Relaxed structures: Fd-3m Si(110) on Cmcm Sr2Ta2O7(010)

1 cell of Si(110) on 1 of Sr2Ta2O7(010), with [1-10] along [100]; the film is strained by +4.8% and +3.0% in the plane and −1.9% along its normal. The learned potential PET-MAD placed the film on the substrate, for up to three pairs of terminations. DFT then relaxed up to 6 Å on each side of the interface, with the rest of the substrate held and the rest of the film rigid, and the same atoms of each slab alone.

The interface (H2O28Si24Sr8Ta8), relaxed in r2SCAN+rVV10:
70
Lattice="3.9549 0 0 0 5.6893 0 0 0 64" pbc="T T F"
O 1.979 2.858 7.69
O 1.978 5.657 7.702
Sr 0 4.257 8.196
Ta 1.979 1.418 8.809
O 0 1.422 9.172
O 1.977 0.03 10.539
O 1.975 2.824 10.531
Sr 0.005 1.424 11.776
Ta 1.982 4.268 11.763
O 0 4.267 11.972
O 1.977 0 13.253
O 1.977 2.845 13.253
O 0 1.422 14.535
Sr 0 4.267 14.708
Ta 1.977 1.422 14.75
O 1.977 2.893 15.958
O 1.977 5.641 15.958
O 0 4.267 17.318
Ta 1.977 4.267 17.604
O 1.977 2.907 18.875
O 1.977 5.627 18.875
Sr 0 1.422 19.041
Sr 1.977 4.267 21.058
O 0 0.062 21.224
O 0 2.783 21.224
Ta 0 1.422 22.495
O 1.977 1.422 22.781
O 0 0.048 24.141
O 0 2.796 24.141
Ta 0 4.267 25.349
Sr 1.977 1.422 25.391
O 1.977 4.267 25.564
O 0 0 26.846
O 0 2.845 26.846
O 1.977 1.429 28.156
Ta 0 1.451 28.342
Sr 1.977 4.27 28.268
O 0 5.479 29.381
O 0 2.759 29.709
O 1.977 4.245 30.958
Ta 0 4.547 31.161
O 0 0.487 31.91
Sr 1.977 1.846 32.353
O 0 3.41 32.821
Si 0 4.033 34.491
Si 1.977 5.319 34.515
Si 0.001 2.41 36.25
Si 1.978 1.042 36.36
Si 0 3.896 38.155
Si 1.977 5.285 38.22
Si 1.976 1.056 40.08
Si 0.001 2.45 40.08
Si 3.954 3.901 41.964
Si 1.978 5.295 41.965
Si 1.976 1.056 43.848
Si 0.001 2.45 43.849
Si 3.954 3.901 45.733
Si 1.978 5.295 45.733
Si 1.976 1.056 47.617
Si 0.001 2.45 47.618
Si 3.954 3.901 49.502
Si 1.978 5.295 49.502
Si 1.98 1.06 51.38
Si 0.004 2.45 51.382
Si 0.008 3.916 53.255
Si 1.986 5.288 53.257
Si 1.989 1.095 55.081
Si 0.013 2.422 55.08
H 1.992 0.321 56.361
H 0.013 3.193 56.361

The strained slab of Fd-3m Si(110) alone (H2Si24), relaxed in r2SCAN+rVV10:
26
Lattice="3.9549 0 0 0 5.6893 0 0 0 35.84" pbc="T T F"
Si 3.945 3.922 6.927
Si 1.968 5.008 7.544
Si 1.968 1.199 8.849
Si 3.945 2.516 8.824
Si 3.945 3.927 10.715
Si 1.967 5.313 10.697
Si 1.966 1.081 12.599
Si 3.945 2.475 12.6
Si 3.943 3.926 14.484
Si 1.968 5.32 14.484
Si 1.966 1.081 16.368
Si 3.945 2.475 16.369
Si 3.943 3.926 18.252
Si 1.968 5.32 18.253
Si 1.966 1.081 20.137
Si 3.945 2.475 20.137
Si 3.943 3.926 22.021
Si 1.968 5.32 22.022
Si 1.97 1.085 23.9
Si 3.949 2.476 23.901
Si 3.953 3.941 25.775
Si 1.976 5.313 25.776
Si 1.979 1.12 27.6
Si 0.003 2.447 27.6
H 1.981 0.346 28.881
H 0.003 3.219 28.881
